Relaxed surfaces of Sc5Si6 (Cmcm)

Miller indices refer to the conventional cell with roughly a = 3.9 Å, b = 53.7 Å, c = 3.7 Å. A slab's termination, or an adsorbate's site, needn't be the most stable one. Unless it was free, the lattice is the bulk crystal's, which may come from another functional.

A (151) slab (40 Sc and 48 Si atoms), relaxed in r2SCAN:
88
Lattice="5.3921 0 0 -1.8375 27.6232 0 0 0 25.3591" pbc="T T F"
Si 0.067 7.863 7.736
Si 1.48 2.976 8.088
Si 1.08 25.511 8.203
Si 2.553 20.433 8.326
Sc 4.127 3.562 8.372
Sc 2.749 8.764 8.438
Si 0.06 10.083 8.517
Si 4.037 15.361 8.485
Sc -1.666 26.102 8.488
Sc -0.194 21.026 8.617
Sc 1.28 15.925 8.731
Si 0.103 1.22 8.947
Sc 1.385 5.653 8.866
Si 4.061 6.31 8.889
Sc 2.792 0.572 8.99
Sc 2.412 23.12 9.115
Si -0.28 23.764 9.075
Sc 3.907 18.057 9.234
Si 1.208 18.683 9.205
Sc -0.018 12.83 9.396
Si 2.678 13.64 9.369
Si 3.964 10.475 10.289
Si 1.586 10.554 10.306
Si 2.838 7.397 10.677
Si 4.284 2.378 10.797
Sc 0.144 8.127 10.79
Sc 1.574 2.944 10.887
Si -1.488 24.921 10.918
Si -0.014 19.848 11.044
Sc 1.191 25.506 11.015
Sc 2.667 20.435 11.137
Si 1.46 14.767 11.166
Sc 4.132 15.352 11.266
Sc 4.271 5.058 11.436
Sc -1.503 27.611 11.543
Si 1.566 5.598 11.598
Si 3.029 0.535 11.709
Sc -0.041 22.54 11.673
Sc 1.427 17.477 11.807
Si 2.655 23.083 11.836
Sc 2.904 12.344 11.912
Si 4.127 18.006 11.959
Si 0.195 12.969 12.109
Si 1.497 9.826 12.657
Si 4.407 9.944 12.702
Si 0.317 6.802 13.25
Si 1.777 1.765 13.4
Sc 3 7.426 13.447
Si 1.412 24.311 13.524
Sc 4.477 2.294 13.552
Si 2.876 19.236 13.65
Sc -1.285 24.854 13.686
Si 4.338 14.172 13.761
Sc 0.178 19.783 13.816
Sc 1.634 14.713 13.923
Sc 1.772 4.419 14.093
Si 4.444 5.004 14.193
Sc 1.4 26.959 14.222
Sc 2.876 21.889 14.344
Si -1.311 27.546 14.315
Si 0.163 22.473 14.442
Sc -1.062 16.827 14.472
Sc 0.368 11.644 14.569
Si 1.62 17.393 14.562
Si 3.066 12.374 14.682
Si 4.318 9.217 15.053
Si 1.94 9.295 15.071
Si 3.226 6.131 15.99
Sc 0.53 6.941 15.963
Sc 1.997 1.714 16.125
Si 4.696 1.087 16.154
Sc 1.655 24.274 16.245
Si -1.046 23.63 16.284
Si 0.409 18.551 16.412
Sc 3.112 19.199 16.37
Si 1.844 13.46 16.47
Sc -0.873 14.118 16.493
Sc 4.624 3.845 16.628
Sc -1.132 26.368 16.742
Si 0.453 9.687 16.842
Si 1.867 4.41 16.874
Sc 3.156 11.007 16.921
Sc 0.34 21.292 16.871
Sc 1.777 16.209 16.987
Si 1.513 26.961 17.034
Si 2.986 21.883 17.156
Si -0.968 16.795 17.271
Si 0.445 11.907 17.623

A (010) slab (10 Sc and 12 Si atoms), relaxed in r2SCAN with the first 14 atoms held:
22
Lattice="3.6717 0 0 0 3.9488 0 0 0 39.4946" pbc="T T F"
Si 2.754 1.974 12.261
Si 0.918 0 12.372
Sc 0.918 1.974 14.412
Si 2.754 0 15.025
Si 0.918 0 16.604
Sc 2.754 1.974 17.183
Sc 0.918 0 19.381
Si 2.754 1.974 19.955
Si 0.918 1.974 21.555
Sc 2.754 0 22.141
Sc 0.918 1.974 24.33
Si 2.754 0 24.916
Si 0.918 0 26.51
Sc 2.754 1.974 27.096
Sc 0.918 0 7.58
Si 2.754 1.974 7.968
Si 0.918 1.974 9.588
Sc 2.754 0 10.223
Sc 0.918 0 29.295
Si 2.754 1.974 29.872
Si 0.918 1.974 31.523
Sc 2.754 0 31.934

A (010) slab (10 Sc and 12 Si atoms), relaxed in r2SCAN with the first 14 atoms held:
22
Lattice="3.6717 0 0 0 3.9488 0 0 0 39.5046" pbc="T T F"
Sc 0.918 1.974 12.405
Si 2.754 0 12.991
Si 0.918 0 14.591
Sc 2.754 1.974 15.165
Sc 0.918 0 17.363
Si 2.754 1.974 17.942
Si 0.918 1.974 19.521
Sc 2.754 0 20.134
Si 2.754 1.974 22.175
Si 0.918 0 22.285
Sc 0.918 1.974 24.326
Si 2.754 0 24.939
Si 0.918 0 26.518
Sc 2.754 1.974 27.096
Sc 0.918 0 7.569
Si 2.754 1.974 7.98
Si 0.918 1.974 9.631
Sc 2.754 0 10.208
Sc 0.918 0 29.304
Si 2.754 1.974 29.871
Si 0.918 1.974 31.526
Sc 2.754 0 31.938

A (151) slab (40 Sc and 48 Si atoms), relaxed in r2SCAN with the first 39 atoms held:
88
Lattice="5.3921 0 0 -1.8375 27.6232 0 0 0 24.7009" pbc="T T F"
Si 2.854 7.585 10.716
Si 4.3 2.476 10.821
Sc 0.158 8.18 10.865
Si -1.484 24.961 10.918
Sc 1.604 3.033 10.96
Si -0.038 19.828 11.016
Si 1.408 14.699 11.115
Sc 1.212 25.53 11.06
Sc 2.658 20.396 11.158
Sc 4.104 15.26 11.256
Sc 4.3 5.165 11.495
Sc 0.354 0.029 11.593
Si 1.604 5.726 11.636
Si 3.05 0.598 11.735
Sc -0.038 22.519 11.691
Sc 1.408 17.392 11.791
Si 2.658 23.087 11.834
Sc 2.854 12.246 11.886
Si 4.104 17.949 11.93
Si 0.158 12.84 12.035
Si 1.604 9.832 12.666
Si 4.3 9.939 12.693
Si 0.354 6.931 13.324
Si 1.8 1.822 13.429
Sc 3.05 7.525 13.474
Si 1.408 24.307 13.526
Sc 4.496 2.379 13.568
Si 2.854 19.173 13.624
Si 4.3 14.044 13.723
Sc -1.288 24.875 13.668
Sc 0.158 19.742 13.766
Sc 1.604 14.606 13.864
Sc 1.8 4.511 14.103
Si 4.496 5.072 14.244
Sc 1.408 26.998 14.201
Sc 2.854 21.865 14.299
Si -1.288 27.566 14.343
Sc -1.092 16.738 14.399
Si 0.158 22.433 14.442
Si 0.077 7.851 7.685
Si 1.505 3.057 8.146
Si 1.094 25.568 8.245
Si 0.076 10.113 8.257
Si 2.545 20.456 8.343
Sc 4.152 3.65 8.405
Sc 2.747 8.828 8.376
Si 4.043 15.412 8.382
Sc -1.651 26.164 8.517
Si 2.77 11.553 8.599
Sc -0.2 21.052 8.622
Sc 1.25 15.991 8.695
Sc 1.401 5.731 8.916
Sc 2.814 0.642 9.023
Si 0.129 1.296 8.996
Si 4.081 6.391 8.965
Sc 2.418 23.152 9.119
Si -0.269 23.801 9.09
Si 2.668 13.773 9.229
Sc 3.881 18.059 9.216
Si 1.19 18.692 9.184
Sc -0.029 12.842 9.296
Si 1.423 10.521 10.319
Si 4.213 10.472 10.296
Sc 0.354 11.654 14.415
Si 1.592 17.31 14.526
Si 3.024 12.235 14.634
Si 4.605 9.236 15.199
Si 1.626 9.356 15.196
Si 3.269 6.18 16.047
Sc 0.57 6.897 16.016
Sc 2.019 1.728 16.149
Si 4.714 1.095 16.171
Sc 1.649 24.247 16.242
Sc 3.087 19.116 16.341
Si -1.056 23.592 16.274
Sc -0.874 13.958 16.437
Si 0.38 18.456 16.366
Si 1.795 13.311 16.469
Sc 4.662 3.857 16.646
Sc -1.123 26.349 16.737
Sc 0.326 21.222 16.837
Si 1.907 4.426 16.896
Sc 3.167 10.875 16.914
Sc 1.748 16.085 16.93
Si 1.524 26.95 17.018
Si 2.973 21.819 17.112
Si -0.992 16.667 17.199
Si 0.477 11.482 17.266

A (171) slab (50 Sc and 60 Si atoms), relaxed in r2SCAN:
110
Lattice="5.3921 0 0 0.6627 28.3976 0 0 0 27.2797" pbc="T T F"
Si 3.559 16.018 7.425
Si 2.12 21.084 7.732
Sc 0.815 16.573 7.775
Sc 4.905 13.599 8.126
Sc 4.766 21.644 8.072
Si 0.661 26.142 8.067
Si 2.213 14.219 8.192
Si 3.955 2.804 8.42
Sc 3.46 18.63 8.42
Si 0.767 19.264 8.447
Sc 3.309 26.707 8.41
Si 2.518 7.613 8.457
Sc 1.21 3.365 8.743
Sc 1.994 23.684 8.755
Si 4.694 24.325 8.778
Si 4.252 11.091 8.866
Sc 5.273 0.34 9.092
Si 2.583 0.984 9.125
Sc 5.184 8.579 9.247
Sc 3.858 5.387 9.444
Si 2.426 9.748 9.37
Si 1.148 6.024 9.53
Si 1.028 15.184 10.079
Sc 3.706 15.734 10.218
Si 4.956 20.253 10.379
Sc 2.516 12.582 10.533
Sc 2.245 20.819 10.535
Si 3.494 25.317 10.717
Si 5.22 13.24 10.782
Sc 1.014 17.816 10.937
Sc 0.783 25.885 10.87
Si 1.373 1.988 11.058
Si 3.704 18.33 11.125
Sc 4.052 2.542 11.215
Si 4.128 10.26 11.213
Si 1.155 10.123 11.336
Sc 4.94 22.867 11.261
Si 5.323 6.994 11.373
Si 2.237 23.402 11.462
Sc 2.647 7.746 11.565
Sc 3.473 27.927 11.602
Si 0.109 0.075 11.805
Sc 1.352 4.597 11.956
Si 4.043 5.145 12.154
Si 3.95 14.288 12.578
Sc 1.257 14.836 12.778
Si 2.469 19.393 12.925
Sc 5.167 19.931 13.111
Sc 5.407 11.78 13.169
Si 1.005 24.463 13.262
Si 2.706 12.395 13.355
Sc 3.703 24.997 13.447
Sc 3.944 16.92 13.489
Si 4.266 1.142 13.602
Si 1.506 9.326 13.643
Si 4.007 9.27 13.637
Si 1.246 17.453 13.678
Sc 1.569 1.676 13.79
Sc 2.472 21.995 13.832
Si 2.806 6.2 13.925
Si 5.171 22.53 14.018
Sc 5.498 6.816 14.11
Sc 1.008 27.062 14.169
Si 3.706 27.6 14.355
Sc 4.255 3.759 14.502
Si 1.562 4.307 14.701
Si 1.47 13.45 15.126
Sc 4.161 13.998 15.324
Si 5.403 18.52 15.475
Sc 2.866 10.849 15.714
Sc 2.702 19.066 15.677
Si 3.938 23.591 15.818
Si 4.358 8.472 15.944
Si 5.582 11.601 15.906
Sc 1.235 24.125 16.019
Si 1.384 8.335 16.067
Sc 1.461 16.053 16.065
Si 1.809 0.266 16.155
Si 4.14 16.607 16.221
Sc 4.499 0.779 16.343
Sc 5.392 21.107 16.409
Si 0.293 5.355 16.498
Si 2.681 21.676 16.563
Sc 2.997 6.013 16.747
Sc 3.931 26.174 16.745
Si 1.219 26.739 16.901
Sc 1.807 2.861 17.062
Si 4.484 3.411 17.201
Si 4.365 12.571 17.75
Sc 1.654 13.208 17.835
Si 3.086 8.848 17.91
Sc 0.329 10.016 18.033
Si 2.93 17.611 18.154
Sc 5.631 18.255 18.188
Si 1.261 7.504 18.413
Sc 4.303 15.23 18.537
Si 1.481 22.667 18.502
Sc 4.181 23.309 18.525
Si 2.995 10.982 18.822
Si 5.409 27.729 18.833
Si 1.558 15.791 18.86
Sc 2.867 20.286 18.87
Sc 2.716 28.363 18.859
Si 3.3 4.376 19.088
Sc 0.607 4.996 19.154
Si 5.515 20.851 19.213
Sc 1.409 25.349 19.208
Sc 4.697 2.022 19.504
Si 4.055 25.909 19.548
Si 1.954 2.577 19.855

A (131) slab (40 Sc and 48 Si atoms), relaxed in r2SCAN:
88
Lattice="5.3921 0 0 1.0543 27.0947 0 0 0 25.5522" pbc="T T F"
Si 5.063 21.801 7.479
Sc 2.307 22.466 7.735
Si 2.561 9.293 8.027
Sc 4.985 24.503 8.011
Si 2.343 25.218 7.954
Si 1.146 16.788 8.099
Sc 3.781 17.373 8.293
Si 3.707 20.158 8.521
Sc 5.244 10.253 8.645
Si 2.557 11.572 8.606
Sc 1.014 19.531 8.606
Si 3.973 4.467 8.827
Sc 1.227 5.082 9.053
Si 5.179 15.158 9.141
Sc 2.483 14.369 9.236
Si 1.164 7.856 9.322
Sc 3.88 7.203 9.359
Si 6.35 26.528 9.384
Sc 3.647 27.09 9.647
Si 2.591 2.794 9.841
Sc 5.28 2.188 9.946
Si 2.482 21.477 10.243
Si 1.069 12.113 10.339
Si 4.084 12.196 10.349
Sc 5.155 22.079 10.289
Sc 2.442 24.204 10.583
Si 5.155 24.794 10.696
Si 3.961 16.449 10.826
Sc 1.241 17.037 10.871
Si 5.336 9.102 11.002
Sc 2.642 9.831 11.05
Sc 3.927 19.2 11.221
Si 1.23 19.74 11.326
Si 1.387 4.121 11.577
Sc 4.071 4.689 11.616
Sc 5.406 14.115 11.794
Si 2.697 14.744 11.93
Sc 1.375 6.845 11.975
Si 4.063 7.395 12.086
Si 3.897 26.179 12.206
Sc 1.208 26.732 12.246
Sc 2.838 1.814 12.543
Si 0.136 2.36 12.655
Si 3.998 11.685 12.757
Si 1.514 11.807 12.795
Si 5.376 21.133 12.897
Sc 2.675 21.679 13.009
Sc 5.358 23.855 13.306
Si 2.67 24.407 13.347
Si 1.45 16.097 13.466
Si 2.816 8.749 13.622
Sc 4.138 16.647 13.578
Sc 5.499 9.377 13.758
Sc 1.442 18.803 13.936
Si 4.126 19.371 13.975
Si 4.282 3.752 14.226
Sc 1.585 4.292 14.331
Sc 2.871 13.661 14.502
Si 5.569 14.39 14.55
Sc 4.271 6.455 14.681
Si 1.552 7.043 14.726
Si 1.412 25.793 14.856
Sc 4.125 26.383 14.97
Si 1.429 11.296 15.203
Si 4.443 11.379 15.214
Sc 0.358 1.413 15.263
Si 3.031 2.016 15.31
Sc 5.625 21.304 15.606
Si 2.922 20.698 15.711
Sc 2.92 23.497 15.905
Si 4.349 15.637 16.23
Sc 1.632 16.289 16.194
Si 5.609 24.059 16.169
Sc 3.029 9.123 16.316
Si 0.334 8.334 16.411
Sc 4.285 18.41 16.499
Si 1.54 19.025 16.725
Sc 4.499 3.962 16.946
Si 2.956 11.92 16.946
Sc 5.661 13.24 16.908
Si 1.806 3.335 17.031
Sc 1.731 6.12 17.259
Si 4.366 6.704 17.454
Si 2.952 14.199 17.526
Sc 1.582 26.084 17.541
Si 4.224 25.368 17.598
Sc 3.205 1.026 17.817
Si 0.45 1.691 18.073

A (111) slab (40 Sc and 48 Si atoms), relaxed in r2SCAN:
88
Lattice="5.3921 0 0 -1.4459 26.8265 0 0 0 25.6477" pbc="T T F"
Si 3.667 17.553 7.694
Sc 0.895 18.208 7.845
Si 0.951 20.977 7.832
Sc 3.596 20.297 7.928
Si 5.031 0.534 8.09
Si 2.33 3.976 8.242
Sc 2.276 1.221 8.275
Si -0.344 10.128 8.325
Sc 4.967 3.275 8.365
Si -0.336 12.451 8.684
Sc 2.345 11.142 8.844
Si 2.293 16.047 8.885
Sc -0.405 15.281 9.046
Si -0.454 22.429 9.121
Sc 2.234 23.016 9.324
Si 2.211 25.817 9.269
Sc -0.488 25.217 9.425
Si 0.959 5.413 9.554
Sc 3.648 5.99 9.755
Sc 0.975 8.197 9.847
Si 3.655 8.809 9.752
Si 3.566 13.145 10.36
Si 1.191 13.235 10.364
Si 1.067 17.479 10.44
Sc 3.735 18.086 10.438
Sc 1.019 20.242 10.537
Si 3.738 20.826 10.586
Si 2.454 0.462 10.866
Sc 5.13 1.058 10.859
Sc 2.425 3.206 10.953
Si 5.139 3.803 11.011
Si 2.437 10.22 11.3
Sc -0.254 10.941 11.279
Sc 2.516 15.269 11.628
Si -0.198 15.9 11.704
Sc -0.214 22.911 11.949
Si 2.474 22.352 11.96
Sc 2.466 25.103 12.044
Si -0.24 25.653 12.106
Si 3.881 5.323 12.387
Sc 1.195 5.864 12.371
Sc 3.878 8.069 12.486
Si 1.173 8.61 12.544
Si 1.105 12.944 12.809
Si 4.016 13.074 12.839
Si 3.948 17.408 13.104
Sc 1.243 17.949 13.162
Sc 3.926 20.153 13.277
Si 1.24 20.695 13.26
Si 5.361 0.365 13.542
Sc 2.655 0.915 13.604
Sc -0.057 3.107 13.698
Si 2.647 3.665 13.688
Si -0.073 10.118 13.944
Sc 2.605 10.749 14.019
Si 2.684 15.798 14.348
Sc -0.017 15.077 14.368
Si -0.018 22.215 14.637
Sc 2.697 22.811 14.694
Sc -0.009 24.96 14.789
Si 2.667 25.556 14.782
Si 1.383 5.192 15.061
Sc 4.102 5.776 15.11
Sc 1.386 7.932 15.21
Si 4.054 8.539 15.207
Si 3.93 12.783 15.284
Si 1.555 12.873 15.288
Sc 4.146 17.821 15.8
Si 1.466 17.209 15.896
Sc 1.473 20.028 15.892
Si 4.162 20.605 16.094
Sc 0.217 0.801 16.223
Sc 2.887 3.002 16.323
Si 2.91 0.201 16.379
Si 0.183 3.589 16.527
Sc 0.134 10.737 16.601
Si 2.828 9.971 16.763
Sc 2.776 14.876 16.803
Si 0.065 13.567 16.964
Si 0.073 15.89 17.322
Sc 0.154 22.743 17.282
Si 2.791 22.042 17.406
Sc 2.845 24.797 17.373
Si 0.09 25.484 17.558
Sc 1.525 5.721 17.719
Si 4.17 5.041 17.816
Sc 4.226 7.81 17.802
Si 1.454 8.465 17.954

A (021) slab (30 Sc and 36 Si atoms), relaxed in r2SCAN:
66
Lattice="3.9488 0 0 1.9744 27.0432 0 0 0 26.8964" pbc="T T F"
Si 3.949 16.308 7.324
Sc 1.974 18.169 7.678
Si 1.974 21.058 7.996
Sc 3.949 22.981 8.395
Si 3.949 25.867 8.683
Sc 3.949 0.746 9.083
Sc 1.974 15.199 9.065
Si 3.949 3.627 9.378
Si 3.949 17.385 9.4
Sc 1.974 5.543 9.759
Sc 3.949 20.083 9.8
Si 1.974 8.392 10.056
Si 1.974 22.145 10.087
Si 3.949 13.479 10.177
Sc 3.949 10.444 10.489
Sc 1.974 24.883 10.474
Si 3.949 26.952 10.777
Si 1.974 12.344 10.908
Si 3.949 15.708 11.056
Sc 1.974 2.644 11.167
Sc 1.974 17.656 11.352
Si 3.949 4.724 11.467
Si 1.974 20.34 11.735
Sc 3.949 7.475 11.857
Sc 3.949 22.468 12.038
Si 1.974 9.478 12.151
Si 3.949 25.148 12.426
Si 3.949 12.399 12.609
Sc 3.949 0.228 12.726
Sc 1.974 14.509 12.767
Si 3.949 2.914 13.117
Si 3.949 16.827 13.136
Sc 1.974 5.023 13.43
Sc 3.949 19.527 13.467
Si 1.974 7.724 13.761
Si 1.974 21.636 13.78
Sc 3.949 10.041 14.129
Sc 1.974 24.322 14.171
Si 1.974 12.152 14.288
Si 3.949 26.445 14.47
Si 3.949 15.073 14.745
Sc 1.974 2.082 14.858
Sc 1.974 17.075 15.039
Si 3.949 4.21 15.162
Si 1.974 19.826 15.429
Sc 3.949 6.895 15.544
Sc 3.949 21.907 15.729
Si 1.974 8.842 15.84
Si 3.949 12.207 15.988
Si 3.949 24.642 16.12
Sc 1.974 14.106 16.408
Sc 1.974 26.71 16.423
Si 1.974 11.072 16.719
Si 3.949 2.405 16.809
Si 3.949 16.159 16.84
Sc 1.974 4.467 17.096
Sc 3.949 19.008 17.137
Si 1.974 7.166 17.497
Si 1.974 20.924 17.518
Sc 3.949 9.352 17.831
Sc 1.974 23.805 17.814
Si 3.949 25.727 18.213
Sc 1.974 1.569 18.501
Si 3.949 3.493 18.9
Sc 3.949 6.382 19.218
Si 1.974 8.243 19.573

A (170) slab (30 Sc and 36 Si atoms), relaxed in r2SCAN:
66
Lattice="3.6717 0 0 0 30.1474 0 0 0 26.2303" pbc="T T F"
Sc 0.918 20.263 7.761
Sc 0.918 14.975 8.193
Si 0.918 22.929 8.223
Sc 0.918 9.702 8.647
Si 0.918 17.695 8.602
Si 0.918 12.422 9.041
Sc 0.918 4.465 9.073
Si 2.754 21.674 9.074
Si 0.918 26.657 9.1
Si 0.918 7.152 9.506
Si 2.754 16.389 9.479
Sc 0.918 29.218 9.713
Sc 2.754 24.584 9.754
Si 2.754 11.12 9.929
Si 0.918 1.947 9.993
Sc 2.754 19.205 10.274
Si 2.754 5.836 10.395
Si 2.754 27.283 10.574
Sc 2.754 13.938 10.711
Si 2.754 0.691 10.782
Sc 0.918 22.047 11.052
Sc 2.754 8.671 11.158
Sc 0.918 16.74 11.485
Sc 2.754 3.396 11.653
Si 0.918 24.884 11.838
Sc 0.918 11.466 11.933
Si 0.918 19.569 12.314
Si 0.918 28.263 12.349
Sc 0.918 6.19 12.392
Si 2.754 23.462 12.532
Si 0.918 14.284 12.765
Sc 0.918 0.855 12.874
Si 2.754 18.151 13.015
Si 0.918 9.004 13.215
Sc 2.754 26.299 13.356
Si 2.754 12.87 13.465
Si 0.918 3.693 13.698
Sc 2.754 20.964 13.839
Si 2.754 7.586 13.916
Si 2.754 29.039 13.881
Sc 2.754 15.688 14.297
Si 2.754 2.27 14.392
Sc 0.918 23.758 14.577
Sc 2.754 10.414 14.745
Sc 0.918 18.483 15.072
Sc 2.754 5.107 15.179
Si 0.918 26.463 15.449
Sc 0.918 13.216 15.519
Si 0.918 30.019 15.656
Si 0.918 21.318 15.836
Sc 0.918 7.95 15.957
Si 2.754 25.208 16.237
Si 0.918 16.034 16.301
Sc 0.918 2.57 16.476
Sc 2.754 28.084 16.517
Si 2.754 20.003 16.725
Si 0.918 10.765 16.751
Si 2.754 0.497 17.13
Si 0.918 5.48 17.156
Si 2.754 14.733 17.189
Sc 2.754 22.69 17.157
Si 2.754 9.46 17.628
Sc 2.754 17.452 17.583
Si 2.754 4.225 18.007
Sc 2.754 12.179 18.038
Sc 2.754 6.891 18.469

A (1 17 0) slab (50 Sc and 60 Si atoms), relaxed in r2SCAN with the first 40 atoms held:
110
Lattice="3.6717 0 0 0 42.9471 0 0 0 27.6069" pbc="T T F"
Sc 0.918 7.116 11.476
Si 0.918 29.808 11.532
Sc 2.754 19.653 11.595
Sc 0.918 42.343 11.654
Sc 2.754 11.924 11.783
Sc 0.918 34.627 11.826
Sc 2.754 4.208 11.955
Sc 0.918 26.898 12.014
Si 2.754 16.743 12.076
Sc 2.754 39.435 12.132
Si 2.754 9.025 12.25
Sc 2.754 31.712 12.312
Si 2.754 1.305 12.427
Si 0.918 24.081 12.377
Si 2.754 36.528 12.609
Si 2.754 28.823 12.766
Si 0.918 20.814 13.305
Si 0.918 13.109 13.463
Si 0.918 5.386 13.645
Si 2.754 25.556 13.695
Sc 0.918 17.925 13.76
Si 0.918 40.612 13.822
Sc 0.918 10.202 13.94
Si 0.918 32.894 13.996
Sc 0.918 2.482 14.117
Sc 2.754 22.74 14.058
Sc 2.754 15.011 14.246
Sc 0.918 37.713 14.289
Sc 2.754 7.294 14.418
Si 2.754 19.829 14.539
Sc 0.918 29.984 14.477
Sc 2.754 42.521 14.595
Si 2.754 12.111 14.713
Si 0.918 27.168 14.84
Sc 2.754 34.798 14.775
Si 2.754 4.391 14.891
Si 2.754 39.614 15.072
Si 2.754 31.909 15.23
Si 0.918 23.9 15.769
Si 0.918 16.196 15.926
Si 0.918 14.611 8.365
Si 0.918 6.802 8.523
Si 2.754 20.525 8.51
Si 0.918 42.024 8.699
Sc 0.918 11.851 8.909
Si 0.918 34.309 8.881
Si 0.918 18.938 8.952
Si 0.918 26.759 8.982
Sc 0.918 4.063 9.062
Sc 2.754 16.675 9.119
Sc 0.918 39.284 9.244
Sc 2.754 8.789 9.296
Sc 0.918 31.59 9.4
Sc 2.754 1.061 9.477
Si 2.754 13.723 9.62
Sc 0.918 23.942 9.643
Sc 2.754 36.302 9.646
Si 2.754 5.941 9.798
Sc 2.754 28.653 9.858
Si 2.754 41.165 9.975
Si 0.918 21.272 10.119
Si 2.754 25.86 10.127
Si 2.754 33.456 10.164
Si 0.918 17.66 10.948
Si 0.918 10.007 10.965
Si 0.918 2.281 11.15
Sc 0.918 14.842 11.309
Si 2.754 22.662 11.293
Si 0.918 37.504 11.331
Si 0.918 8.465 16.132
Si 2.754 28.505 16.053
Si 0.918 0.747 16.309
Sc 0.918 20.986 16.257
Sc 0.918 13.287 16.421
Sc 2.754 25.776 16.549
Si 0.918 35.965 16.475
Sc 0.918 5.572 16.601
Sc 2.754 18.086 16.691
Sc 0.918 40.8 16.775
Sc 2.754 10.391 16.872
Si 2.754 22.891 17.006
Sc 0.918 32.971 17.003
Sc 2.754 2.672 17.053
Si 2.754 15.214 17.2
Sc 2.754 37.902 17.201
Si 0.918 30.126 17.342
Si 2.754 7.497 17.401
Si 2.754 42.727 17.578
Si 2.754 34.994 17.743
Si 0.918 19.223 18.37
Si 0.918 26.755 18.491
Si 2.754 31.263 18.451
Si 0.918 11.553 18.564
Si 0.918 3.837 18.743
Sc 0.918 23.981 18.688
Sc 2.754 28.661 18.85
Sc 0.918 16.399 18.884
Si 0.918 39.062 18.912
Sc 0.918 8.719 19.069
Sc 2.754 21.088 19.122
Sc 0.918 0.995 19.251
Sc 2.754 13.436 19.292
Sc 0.918 36.272 19.334
Sc 2.754 5.716 19.486
Si 2.754 25.831 19.58
Si 2.754 18.375 19.655
Sc 2.754 40.937 19.653
Si 2.754 10.699 19.84
Si 2.754 2.981 20.018
Si 2.754 38.172 20.175
